Relaxed point defects in Sr2SiO4 (Pnma)

Each is one defect in a periodic cell, named by the atoms that it adds and removes. Nearby atoms may have rearranged, and its site needn't be the most stable one. Unless it was free, the lattice is the bulk crystal's, which may come from another functional.

One O vacancy (O63Si16Sr32), relaxed in r2SCAN:
111
Lattice="-7.0754 0 9.8179 -7.0754 0 -9.8179 -7.0754 -11.206 0" pbc="T T T"
O -9.366 -3.885 -9.181
O -12.265 -8.208 -7.977
Sr -14.161 -9.886 -7.879
Sr -10.627 -4.12 -6.844
O -8.749 -5.801 -6.731
O -8.746 -0.185 -6.735
O -8.355 -2.792 -6.308
Si -9.052 -7.037 -5.718
Sr -5.964 -1.505 -5.71
Si -9.056 -1.426 -5.731
Sr -13.031 -7.185 -5.62
O -12.906 -4.526 -5.559
O -10.647 -1.668 -5.567
O -12.939 -10.091 -5.528
O -10.637 -7.288 -5.521
O -8.304 -6.752 -4.274
O -8.325 -1.144 -4.279
O -10.607 -10.091 -4.193
Sr -15.301 -9.773 -4.151
O -10.563 -4.397 -4.246
Si -12.17 -4.299 -4.099
Sr -8.19 -4.197 -4.103
Si -12.246 -10.046 -3.976
O -12.701 -2.858 -3.527
O -5.607 -2.806 -3.508
O -12.699 -8.525 -3.435
O -12.669 -5.464 -3.077
Sr -10.596 -6.965 -2.979
Sr -10.602 -1.35 -2.994
Sr -3.483 -1.35 -3.004
O -16.194 -8.561 -1.855
Sr -14.127 -7.068 -1.919
Sr -7.048 -7.049 -1.917
O -9.098 -2.938 -1.861
Sr -7.064 -1.395 -1.945
O -9.119 -8.558 -1.848
O -16.25 -11.162 -1.406
O -9.119 -11.161 -1.403
O -16.228 -5.564 -1.387
O -9.139 -5.542 -1.406
Sr -18.797 -9.809 -0.788
Si -15.703 -9.729 -0.834
Si -8.616 -9.717 -0.82
Sr -11.72 -4.209 -0.785
Sr -4.648 -4.166 -0.772
Si -15.701 -4.123 -0.819
Si -8.619 -4.099 -0.824
O -14.09 -9.665 -0.696
Sr -11.692 -9.744 -0.737
O -14.095 -4.026 -0.661
O -4.794 -1.561 -0.68
O -7.016 -9.587 -0.639
O -11.84 -7.206 -0.623
O -7.016 -3.992 -0.645
O -11.852 -1.644 -0.637
O -16.432 -9.504 0.629
O -9.381 -9.504 0.629
O -9.383 -3.891 0.625
O -14.179 -1.136 0.645
O -7.11 -1.133 0.645
O -14.182 -6.767 0.653
O -7.094 -6.73 0.657
Si -12.589 -6.97 0.83
Si -5.504 -6.976 0.827
Sr -16.583 -6.908 0.772
Sr -9.487 -6.88 0.774
Si -12.589 -1.377 0.816
Si -5.517 -1.352 0.794
Sr -9.503 -1.283 0.771
Sr -2.421 -1.281 0.768
O -11.913 -5.607 1.434
O -4.796 -5.606 1.384
O -11.891 -0.015 1.41
O -4.827 -0.001 1.415
O -12.259 -8.229 1.803
O -12.278 -2.626 1.807
O -5.167 -2.622 1.75
Sr -14.181 -9.883 1.93
Sr -14.172 -4.287 1.936
Sr -7.079 -4.299 1.931
Sr -17.734 -9.736 3.038
Sr -10.641 -9.721 2.986
Sr -10.635 -4.104 2.986
O -8.757 -5.775 3.088
O -8.735 -0.183 3.093
O -15.435 -8.404 3.52
O -8.38 -8.385 3.482
O -8.331 -2.792 3.492
Sr -13.044 -7.111 4.143
Si -9.063 -7.02 4.083
Sr -5.963 -1.513 4.114
Si -9.044 -1.437 4.078
O -10.634 -1.687 4.232
O -12.936 -10.114 4.279
O -10.652 -7.257 4.275
O -12.92 -4.497 4.297
O -8.312 -6.769 5.533
O -8.312 -1.174 5.535
O -10.587 -10.009 5.564
O -10.562 -4.376 5.582
Si -12.19 -9.888 5.734
Sr -15.296 -9.822 5.713
Si -12.167 -4.261 5.747
Sr -8.179 -4.203 5.692
O -12.695 -8.438 6.304
O -12.682 -11.041 6.772
Sr -10.597 -6.937 6.841
O -12.659 -5.41 6.79
Sr -7.052 -1.468 7.893
O -9.119 -2.964 7.967
O -11.849 -7.265 9.192

One O vacancy (O63Si16Sr32, charge +1, atomic moments summing to 0.4 μB), loosely relaxed in r2SCAN:
111
Lattice="-7.0754 0 9.8179 -7.0754 0 -9.8179 -7.0754 -11.206 0" pbc="T T T"
O -9.358 -3.893 -9.168
O -12.261 -8.227 -7.975
Sr -14.171 -9.88 -7.904
Sr -10.608 -4.098 -6.848
O -8.785 -5.816 -6.708
O -8.716 -0.174 -6.721
O -8.342 -2.784 -6.298
Sr -5.965 -1.581 -5.789
Sr -13.03 -7.072 -5.676
Si -9.067 -7.062 -5.703
Si -9.036 -1.412 -5.718
O -12.891 -4.47 -5.589
O -10.631 -1.653 -5.565
O -12.935 -10.17 -5.508
O -10.645 -7.377 -5.475
O -8.307 -6.773 -4.266
O -8.299 -1.125 -4.264
O -10.568 -4.412 -4.242
O -10.622 -10.173 -4.111
Si -12.2 -9.921 -4.075
Sr -15.334 -9.747 -4.136
Si -12.173 -4.287 -4.111
Sr -8.197 -4.22 -4.105
O -12.7 -2.857 -3.515
O -5.621 -2.758 -3.523
O -12.733 -8.545 -3.42
O -12.707 -5.486 -3.146
Sr -10.592 -6.917 -2.954
O -5.606 -5.378 -3.028
Sr -3.47 -1.399 -2.99
Sr -10.62 -1.345 -2.998
Sr -7.05 -7.052 -1.914
Sr -14.153 -7.034 -1.903
Sr -7.12 -1.445 -1.91
O -16.207 -8.56 -1.836
O -9.138 -8.564 -1.848
O -9.143 -2.943 -1.832
O -16.276 -11.173 -1.404
O -9.13 -11.167 -1.398
O -16.248 -5.566 -1.381
O -9.126 -5.556 -1.406
Sr -18.795 -9.814 -0.808
Si -15.703 -9.747 -0.84
O -14.081 -9.723 -0.764
Si -8.618 -9.722 -0.827
Sr -11.723 -4.195 -0.764
Si -15.702 -4.134 -0.809
Si -8.631 -4.111 -0.818
Sr -11.668 -9.712 -0.666
O -7.017 -9.595 -0.661
Sr -4.654 -4.168 -0.738
O -14.094 -4.068 -0.659
O -7.03 -3.958 -0.657
O -11.858 -1.622 -0.654
O -4.822 -1.508 -0.725
O -11.851 -7.159 -0.646
O -16.404 -9.517 0.639
O -9.366 -9.496 0.633
O -9.384 -3.919 0.639
O -14.184 -6.807 0.684
O -7.094 -6.739 0.666
O -14.179 -1.149 0.658
O -7.114 -1.148 0.671
Si -12.582 -6.972 0.824
Si -5.505 -6.985 0.836
Sr -16.586 -6.905 0.779
Sr -9.478 -6.861 0.802
Si -12.587 -1.383 0.805
Sr -9.507 -1.293 0.787
Si -5.513 -1.341 0.774
Sr -2.418 -1.283 0.78
O -4.809 -5.622 1.426
O -11.896 -0.027 1.423
O -4.826 -0.002 1.42
O -11.925 -5.623 1.469
O -12.207 -8.268 1.733
O -5.117 -2.633 1.68
O -12.253 -2.655 1.763
Sr -14.168 -9.882 1.919
Sr -14.18 -4.311 1.933
Sr -7.075 -4.267 1.915
Sr -17.694 -9.748 2.977
Sr -10.624 -9.73 2.989
Sr -10.618 -4.128 2.999
O -8.699 -5.76 3.125
O -8.716 -0.167 3.114
O -15.443 -8.419 3.516
O -8.363 -8.383 3.494
O -8.344 -2.786 3.481
Sr -13.04 -7.109 4.127
Si -9.049 -7.017 4.092
Sr -5.955 -1.508 4.111
Si -9.046 -1.432 4.079
O -10.641 -1.663 4.221
O -12.929 -10.087 4.258
O -10.644 -7.235 4.25
O -12.916 -4.464 4.295
O -8.321 -1.189 5.544
O -10.592 -9.994 5.567
O -8.317 -6.788 5.556
O -10.569 -4.333 5.607
Si -12.195 -9.871 5.721
Sr -15.271 -9.827 5.709
Sr -8.177 -4.207 5.683
Si -12.177 -4.227 5.755
O -12.701 -8.426 6.299
O -12.705 -11.036 6.735
Sr -10.613 -6.92 6.844
Sr -7.053 -1.457 7.893
O -9.111 -2.957 7.996
O -11.845 -7.259 9.201

One O vacancy (O63Si16Sr32, charge +2), relaxed in HSE06:
111
Lattice="-7.0754 0 9.8179 -7.0754 0 -9.8179 -7.0754 -11.206 0" pbc="T T T"
O -9.317 -4.319 -9.118
O -11.963 -8.325 -8.288
Sr -14.133 -9.784 -7.96
Sr -10.604 -4.022 -6.91
O -9.262 -6.053 -6.611
O -8.464 -0.119 -6.541
O -8.357 -2.801 -6.315
Sr -13.125 -6.779 -5.899
Sr -5.935 -1.631 -5.91
Si -8.974 -1.411 -5.694
O -10.589 -1.526 -5.639
O -12.841 -9.494 -5.516
Si -9.227 -7.248 -5.544
O -10.813 -7.808 -5.104
Si -11.713 -9.16 -4.391
Sr -15.221 -9.763 -4.349
O -10.633 -10.321 -4.218
O -15.413 -7.148 -4.249
O -8.445 -6.801 -4.186
O -10.601 -4.479 -4.218
Si -12.197 -4.238 -4.169
O -8.296 -1.224 -4.201
Sr -8.241 -4.195 -4.071
O -12.917 -5.564 -3.54
O -5.682 -2.732 -3.53
O -12.628 -2.894 -3.375
O -12.388 -8.615 -3.05
Sr -3.496 -1.434 -3.035
Sr -10.615 -1.312 -2.981
Sr -10.655 -6.72 -2.764
Sr -14.171 -7.092 -1.954
Sr -7.095 -7.045 -1.874
Sr -7.178 -1.478 -1.914
O -9.168 -2.982 -1.786
O -9.02 -11.116 -1.668
O -9.274 -8.467 -1.6
O -16.137 -5.496 -1.64
O -16.373 -8.481 -1.49
O -16.284 -11.165 -1.432
O -9.155 -5.585 -1.284
Si -8.61 -9.762 -0.865
O -4.896 -1.117 -0.871
Si -15.724 -9.786 -0.768
Sr -18.78 -9.728 -0.751
O -14.111 -9.707 -0.798
Sr -11.698 -9.646 -0.782
O -7.007 -9.571 -0.759
Sr -4.636 -4.253 -0.772
Si -15.702 -4.183 -0.785
Si -8.638 -4.139 -0.77
O -12.004 -6.884 -0.694
O -4.816 -6.881 -0.656
O -14.098 -4.051 -0.661
O -7.025 -4.081 -0.701
O -11.863 -1.498 -0.654
Sr -11.722 -4.107 -0.592
O -9.314 -9.839 0.623
O -7.116 -1.371 0.65
Sr -2.448 -1.273 0.598
O -14.232 -1.172 0.603
O -9.346 -3.894 0.696
Si -5.502 -1.313 0.66
O -16.327 -9.785 0.768
Sr -9.486 -7.063 0.828
Sr -16.601 -6.959 0.809
O -7.109 -7.007 0.789
Si -5.497 -6.98 0.835
Si -12.564 -6.943 0.845
Si -12.648 -1.381 0.783
Sr -9.492 -1.317 0.782
O -14.181 -6.921 0.941
O -4.867 -2.693 1.255
O -11.958 -8.301 1.503
O -12.026 -0.082 1.546
O -4.96 -0.063 1.54
O -11.942 -5.622 1.558
O -5.017 -5.684 1.695
O -12.305 -2.718 1.655
Sr -7.042 -4.087 1.868
Sr -14.095 -9.782 1.96
Sr -14.19 -4.391 1.958
Sr -17.609 -9.977 2.889
Sr -10.608 -9.858 2.94
Sr -10.586 -4.188 3.018
O -8.603 -8.346 3.257
O -8.434 -0.19 3.309
O -8.483 -5.707 3.378
O -8.387 -2.844 3.418
O -15.572 -8.546 3.658
O -10.618 -1.567 4.013
Si -9.084 -7.041 4.104
O -5.744 -4.107 4.128
Si -9.004 -1.505 4.075
O -12.829 -9.803 4.205
O -12.914 -4.364 4.233
Sr -5.94 -1.416 4.192
Sr -13.055 -7.083 4.305
O -10.685 -6.97 4.26
O -10.54 -9.914 5.614
Sr -8.192 -4.269 5.643
O -8.373 -1.455 5.6
Sr -15.255 -10.045 5.724
Si -12.15 -9.816 5.702
Si -12.213 -4.176 5.717
O -10.597 -4.159 5.651
O -12.767 -11.126 6.457
O -12.652 -8.455 6.451
O -12.743 -5.418 6.619
Sr -10.603 -6.958 6.867
Sr -7.054 -1.514 7.878
O -9.271 -2.849 8.349

One O vacancy (O63Si16Sr32, charge +1, atomic moments summing to 0.4 μB), relaxed in HSE06:
111
Lattice="-7.0754 0 9.8179 -7.0754 0 -9.8179 -7.0754 -11.206 0" pbc="T T T"
O -9.356 -3.886 -9.171
O -12.272 -8.22 -7.965
Sr -14.178 -9.882 -7.905
Sr -10.615 -4.091 -6.848
O -8.8 -5.82 -6.714
O -8.731 -0.183 -6.73
O -8.344 -2.783 -6.297
Sr -5.96 -1.589 -5.784
Sr -13.024 -7.062 -5.67
Si -9.069 -7.063 -5.703
Si -9.039 -1.415 -5.718
O -12.887 -4.468 -5.587
O -10.63 -1.654 -5.561
O -12.936 -10.189 -5.502
O -10.645 -7.37 -5.474
O -8.308 -6.76 -4.274
O -8.306 -1.119 -4.268
O -10.568 -4.413 -4.243
O -10.621 -10.18 -4.116
Si -12.195 -9.922 -4.081
Sr -15.339 -9.752 -4.141
Si -12.171 -4.293 -4.109
Sr -8.203 -4.222 -4.115
O -12.697 -2.867 -3.512
O -5.616 -2.766 -3.518
O -12.729 -8.55 -3.427
O -12.7 -5.494 -3.15
O -5.593 -5.379 -3.02
Sr -3.465 -1.402 -2.995
Sr -10.615 -1.342 -2.994
Sr -10.582 -6.909 -2.949
O -9.125 -8.562 -1.858
Sr -7.045 -7.056 -1.914
Sr -14.151 -7.032 -1.907
Sr -7.115 -1.456 -1.909
O -16.191 -8.559 -1.845
O -9.133 -2.94 -1.839
O -16.27 -11.167 -1.405
O -9.124 -11.162 -1.403
O -16.249 -5.553 -1.383
O -9.126 -5.544 -1.408
Sr -18.803 -9.812 -0.801
Si -15.696 -9.742 -0.846
O -14.079 -9.72 -0.761
Si -8.616 -9.718 -0.833
Si -15.703 -4.124 -0.811
Si -8.631 -4.104 -0.82
O -7.017 -9.598 -0.66
Sr -11.732 -4.186 -0.745
Sr -4.662 -4.163 -0.727
O -14.097 -4.067 -0.658
O -7.032 -3.96 -0.659
O -4.826 -1.511 -0.724
Sr -11.676 -9.704 -0.645
O -11.854 -7.16 -0.643
O -11.861 -1.628 -0.647
O -16.399 -9.511 0.63
O -9.362 -9.493 0.625
O -9.384 -3.914 0.635
O -14.185 -6.805 0.682
O -7.094 -6.739 0.668
O -14.178 -1.154 0.659
O -7.112 -1.155 0.669
Si -12.586 -6.969 0.823
Si -5.507 -6.984 0.84
Sr -16.58 -6.905 0.777
Sr -9.469 -6.86 0.799
Si -12.589 -1.38 0.807
Sr -9.5 -1.289 0.785
Si -5.513 -1.341 0.772
Sr -2.408 -1.279 0.773
O -4.813 -5.623 1.428
O -11.898 -0.03 1.425
O -4.828 -0.009 1.424
O -11.933 -5.623 1.47
O -12.217 -8.265 1.731
O -5.123 -2.634 1.676
O -12.267 -2.65 1.771
Sr -14.174 -9.886 1.924
Sr -14.187 -4.315 1.935
Sr -7.079 -4.263 1.914
Sr -17.699 -9.747 2.971
Sr -10.629 -9.729 2.991
Sr -10.624 -4.127 3
O -8.709 -5.765 3.123
O -8.726 -0.172 3.109
O -15.445 -8.417 3.518
O -8.368 -8.38 3.493
O -8.345 -2.786 3.478
Sr -13.032 -7.108 4.136
Si -9.052 -7.019 4.095
Sr -5.948 -1.509 4.121
Si -9.047 -1.436 4.075
O -10.638 -1.667 4.217
O -12.925 -10.095 4.265
O -10.645 -7.229 4.251
O -12.911 -4.468 4.301
O -8.322 -1.185 5.535
O -10.591 -9.995 5.565
O -8.323 -6.778 5.553
O -10.568 -4.333 5.607
Si -12.191 -9.88 5.725
Sr -15.275 -9.835 5.703
Sr -8.183 -4.208 5.675
Si -12.173 -4.231 5.76
O -12.696 -8.437 6.301
O -12.693 -11.044 6.741
Sr -10.609 -6.919 6.85
Sr -7.048 -1.461 7.894
O -9.102 -2.951 7.991
O -11.848 -7.267 9.21

One O vacancy (O63Si16Sr32), relaxed in HSE06:
111
Lattice="-7.0754 0 9.8179 -7.0754 0 -9.8179 -7.0754 -11.206 0" pbc="T T T"
O -9.364 -3.873 -9.184
O -12.269 -8.211 -7.971
Sr -14.165 -9.884 -7.883
Sr -10.63 -4.12 -6.839
O -8.751 -5.8 -6.736
O -8.746 -0.187 -6.742
O -8.356 -2.789 -6.312
Si -9.049 -7.034 -5.723
Sr -5.956 -1.521 -5.721
Si -9.051 -1.424 -5.735
Sr -13.021 -7.195 -5.621
O -12.903 -4.53 -5.556
O -10.64 -1.663 -5.569
O -12.94 -10.112 -5.517
O -10.631 -7.284 -5.528
O -8.302 -6.746 -4.282
O -8.318 -1.139 -4.286
O -10.616 -10.097 -4.197
Sr -15.306 -9.783 -4.152
O -10.568 -4.396 -4.248
Si -12.171 -4.305 -4.096
Sr -8.202 -4.202 -4.107
Si -12.249 -10.053 -3.967
O -12.703 -2.867 -3.523
O -5.609 -2.808 -3.509
O -12.704 -8.534 -3.438
O -12.661 -5.472 -3.075
Sr -10.594 -6.962 -2.98
Sr -10.597 -1.347 -2.996
Sr -3.48 -1.347 -3.007
O -16.183 -8.555 -1.86
O -9.107 -8.552 -1.851
Sr -14.126 -7.07 -1.918
Sr -7.046 -7.051 -1.914
O -9.088 -2.93 -1.863
Sr -7.065 -1.404 -1.944
O -16.247 -11.156 -1.41
O -9.116 -11.151 -1.408
O -16.234 -5.549 -1.391
O -9.143 -5.533 -1.407
Sr -18.805 -9.803 -0.777
Si -15.703 -9.724 -0.838
Si -8.615 -9.71 -0.822
Sr -11.733 -4.205 -0.775
Sr -4.659 -4.157 -0.764
Si -15.705 -4.111 -0.823
Si -8.623 -4.095 -0.828
O -14.093 -9.665 -0.696
Sr -11.706 -9.735 -0.731
O -14.102 -4.019 -0.659
O -4.799 -1.564 -0.679
O -7.019 -9.587 -0.635
O -11.84 -7.209 -0.615
O -7.024 -3.994 -0.645
O -11.85 -1.649 -0.629
O -16.429 -9.496 0.624
O -9.377 -9.495 0.626
O -9.381 -3.882 0.622
O -7.108 -1.139 0.644
O -14.179 -6.77 0.659
O -7.091 -6.736 0.666
O -14.174 -1.141 0.65
Si -12.588 -6.969 0.835
Si -5.503 -6.979 0.834
Sr -16.573 -6.898 0.773
Sr -9.478 -6.87 0.778
Si -12.587 -1.377 0.82
Si -5.517 -1.352 0.795
Sr -9.494 -1.274 0.771
Sr -2.412 -1.271 0.767
O -11.92 -5.606 1.44
O -4.8 -5.61 1.391
O -11.895 -0.019 1.418
O -4.832 -0.004 1.418
O -5.171 -2.621 1.749
O -12.263 -8.229 1.807
O -12.282 -2.625 1.812
Sr -14.182 -9.882 1.926
Sr -14.177 -4.284 1.931
Sr -7.078 -4.297 1.925
Sr -17.739 -9.74 3.045
Sr -10.642 -9.726 2.99
Sr -10.636 -4.109 2.991
O -8.761 -5.776 3.082
O -8.741 -0.185 3.086
O -15.44 -8.403 3.516
O -8.385 -8.385 3.478
O -8.336 -2.792 3.485
Sr -13.034 -7.118 4.146
Si -9.062 -7.021 4.078
Sr -5.954 -1.522 4.119
Si -9.044 -1.438 4.071
O -10.631 -1.686 4.224
O -12.931 -10.125 4.285
O -10.648 -7.252 4.267
O -12.917 -4.499 4.299
O -8.313 -6.765 5.525
O -8.315 -1.169 5.525
O -10.589 -10.011 5.563
O -10.567 -4.374 5.58
Si -12.189 -9.896 5.739
Sr -15.31 -9.831 5.707
Sr -8.189 -4.211 5.684
Si -12.169 -4.262 5.75
O -12.693 -8.45 6.31
O -12.666 -11.051 6.777
Sr -10.596 -6.934 6.84
O -12.651 -5.411 6.793
Sr -7.05 -1.47 7.896
O -9.112 -2.95 7.966
O -11.849 -7.272 9.201

F in place of one O atom (FO63Si16Sr32, charge +1), relaxed in r2SCAN:
112
Lattice="-7.0754 0 9.8179 -7.0754 0 -9.8179 -7.0754 -11.206 0" pbc="T T T"
O -9.368 -3.967 -9.19
O -12.114 -8.241 -7.957
Sr -14.164 -9.74 -7.876
Sr -10.642 -4.231 -6.858
O -8.578 -5.767 -6.777
O -8.544 -0.138 -6.738
O -8.542 -2.752 -6.365
Sr -5.96 -1.425 -5.763
Sr -13.035 -7.003 -5.681
Si -9.053 -6.923 -5.73
Si -9.057 -1.326 -5.749
O -10.659 -6.863 -5.564
O -10.662 -1.201 -5.604
O -12.914 -10.09 -5.491
O -12.919 -4.446 -5.546
O -8.305 -6.679 -4.281
O -10.572 -3.922 -4.319
O -8.316 -1.15 -4.285
Sr -15.248 -9.738 -4.188
O -10.599 -9.612 -4.181
Sr -8.192 -4.087 -4.184
Si -12.155 -4.17 -4.107
Si -12.201 -9.788 -4.033
O -12.879 -8.392 -3.507
O -12.847 -2.807 -3.508
O -5.765 -2.81 -3.541
O -12.434 -5.407 -3.092
O -12.572 -10.974 -2.974
Sr -10.578 -7.101 -2.974
Sr -10.6 -1.468 -3.011
Sr -3.532 -1.46 -2.993
Sr -14.115 -6.841 -1.97
Sr -7.055 -1.463 -1.966
O -15.914 -8.598 -1.858
Sr -7.045 -6.9 -1.949
O -8.908 -8.597 -1.824
O -9.038 -2.998 -1.832
O -9.325 -11.19 -1.383
O -16.405 -5.606 -1.399
O -9.298 -5.613 -1.397
O -9.194 -0.01 -1.421
Sr -18.859 -9.946 -0.765
Sr -11.605 -9.917 -0.754
Si -15.779 -9.809 -0.836
Si -8.611 -9.827 -0.807
Sr -11.716 -4.271 -0.782
Sr -4.63 -4.3 -0.807
Si -15.72 -4.226 -0.833
Si -8.644 -4.221 -0.838
O -14.123 -4.441 -0.685
O -7.035 -4.347 -0.705
O -11.835 -1.626 -0.65
O -7.035 -10.087 -0.605
F -14.121 -9.982 -0.598
O -11.833 -7.367 -0.644
O -4.769 -1.712 -0.637
O -16.415 -9.559 0.621
O -9.362 -9.535 0.634
O -14.198 -7.259 0.602
O -7.106 -7.127 0.64
O -9.353 -3.971 0.631
O -7.129 -1.395 0.6
O -14.186 -1.613 0.663
Si -12.595 -7.116 0.8
Si -5.498 -7.086 0.808
Sr -16.566 -6.957 0.809
Sr -9.489 -6.983 0.783
Si -12.583 -1.473 0.813
Sr -9.497 -1.429 0.84
Si -5.524 -1.439 0.804
Sr -2.406 -1.41 0.808
O -12.085 -5.66 1.351
O -4.947 -5.64 1.353
O -12.081 -0.042 1.437
O -4.959 0.001 1.354
O -12.058 -2.661 1.795
O -12.118 -8.252 1.863
Sr -14.16 -4.151 1.9
Sr -7.085 -4.193 1.903
O -5.109 -2.606 1.857
Sr -14.155 -9.752 2.016
Sr -17.731 -9.842 3.041
Sr -10.62 -9.84 3.001
O -8.572 -5.763 3.047
Sr -10.63 -4.273 2.963
O -8.578 -0.126 3.086
O -8.545 -2.736 3.445
O -15.592 -8.368 3.529
O -8.501 -8.358 3.532
Sr -13.031 -7 4.132
Si -9.046 -6.917 4.091
Sr -5.965 -1.421 4.121
Si -9.069 -1.319 4.079
O -10.654 -6.854 4.246
O -12.908 -4.444 4.246
O -10.673 -1.206 4.241
O -12.9 -10.055 4.273
O -8.307 -6.663 5.543
O -10.568 -3.95 5.514
O -8.319 -1.139 5.538
O -10.578 -9.587 5.603
Sr -8.189 -4.059 5.644
Si -12.179 -9.786 5.735
Sr -15.263 -9.715 5.693
Si -12.156 -4.181 5.694
O -12.863 -8.411 6.304
O -12.531 -11.022 6.732
O -12.47 -5.423 6.697
Sr -10.583 -7.099 6.832
Sr -7.072 -1.349 7.888
O -8.991 -2.99 7.99
O -11.827 -7.355 9.177

F in place of one O atom (FO63Si16Sr32, charge -1), relaxed in r2SCAN:
112
Lattice="-7.0754 0 9.8179 -7.0754 0 -9.8179 -7.0754 -11.206 0" pbc="T T T"
O -9.381 -4.388 -9.154
O -11.94 -8.312 -8.332
Sr -14.141 -9.814 -8.078
Sr -10.639 -4.334 -6.806
O -8.72 -2.673 -6.747
O -8.467 -0.063 -6.492
O -8.38 -5.636 -6.294
F -12.968 -9.894 -6.082
Sr -13.017 -7.146 -5.823
Si -9.082 -1.407 -5.792
Sr -5.951 -1.3 -5.789
Si -9.031 -6.99 -5.656
O -10.641 -6.875 -5.633
O -10.68 -1.246 -5.602
O -12.919 -4.589 -5.505
Sr -15.063 -9.828 -4.358
O -10.64 -9.811 -4.364
O -8.317 -1.589 -4.346
O -10.587 -4.038 -4.241
O -8.397 -7.12 -4.145
Si -12.189 -4.235 -4.072
Sr -8.184 -4.165 -4.101
O -12.954 -8.464 -3.768
O -12.936 -11.165 -3.718
O -12.868 -2.836 -3.563
Si -11.988 -9.801 -3.364
O -12.534 -5.399 -2.985
O -5.456 -3.003 -3.003
Sr -10.583 -1.464 -3.033
Sr -10.648 -7.098 -2.925
Sr -3.572 -1.296 -2.92
Sr -14.08 -7.123 -1.974
Sr -7.008 -1.294 -1.95
Sr -7.077 -6.974 -1.921
O -16.054 -5.528 -1.686
O -8.968 -2.897 -1.726
O -16.244 -8.466 -1.574
O -9.1 -8.474 -1.609
O -16.272 -11.156 -1.519
O -9.116 -11.161 -1.527
O -9.28 -5.525 -1.462
Sr -18.755 -9.778 -0.843
Si -15.697 -9.8 -0.81
Si -8.605 -9.796 -0.824
O -6.985 -9.79 -0.765
Si -15.701 -4.218 -0.794
Si -8.626 -4.181 -0.794
O -14.084 -9.817 -0.707
Sr -11.738 -4.279 -0.708
Sr -4.661 -4.129 -0.701
O -11.865 -1.633 -0.735
O -11.851 -7.109 -0.57
O -7.033 -4.391 -0.608
O -14.112 -3.997 -0.607
O -4.773 -1.333 -0.566
Sr -11.654 -9.803 -0.365
O -16.378 -9.756 0.689
O -9.32 -9.753 0.679
Sr -16.589 -7.052 0.675
O -7.103 -7.15 0.676
O -14.214 -6.915 0.696
O -9.379 -3.971 0.661
O -7.136 -1.469 0.708
Si -12.565 -1.408 0.743
Sr -9.517 -1.334 0.686
O -14.168 -1.204 0.673
Si -5.497 -6.998 0.757
Sr -9.475 -6.949 0.778
Sr -2.388 -1.457 0.778
Si -12.61 -6.989 0.885
Si -5.531 -1.416 0.893
O -11.869 -0.067 1.362
O -5.057 -5.676 1.582
O -12.04 -5.64 1.604
O -4.982 -2.758 1.637
O -12.17 -2.683 1.66
O -5.072 -0.1 1.742
O -12.172 -8.295 1.758
Sr -14.208 -9.809 1.983
Sr -14.172 -4.222 1.972
Sr -7.1 -4.195 1.973
Sr -17.694 -9.812 2.989
O -8.741 -5.75 3.045
Sr -10.639 -4.067 3.012
Sr -10.588 -9.796 3.102
O -15.593 -8.298 3.339
O -8.544 -0.134 3.284
O -8.412 -8.351 3.366
O -8.371 -2.782 3.559
Si -9.067 -7.005 4.029
O -10.663 -7.208 4.211
Sr -13.05 -7.11 4.215
O -10.644 -1.545 4.189
Si -9.036 -1.415 4.16
Sr -5.983 -1.303 4.202
O -12.897 -9.821 4.329
O -12.925 -3.875 4.32
O -8.318 -6.777 5.474
O -10.582 -4.385 5.572
O -10.503 -9.826 5.657
Sr -8.182 -4.238 5.726
O -8.401 -1.23 5.665
Sr -15.343 -9.789 5.771
Si -12.119 -9.816 5.791
Si -12.181 -4.19 5.756
O -12.84 -5.584 6.299
O -12.629 -11.139 6.59
O -12.626 -8.475 6.565
Sr -10.573 -6.947 6.777
Sr -7.079 -1.439 7.891
O -9.275 -2.891 8.319
O -11.849 -6.898 9.094
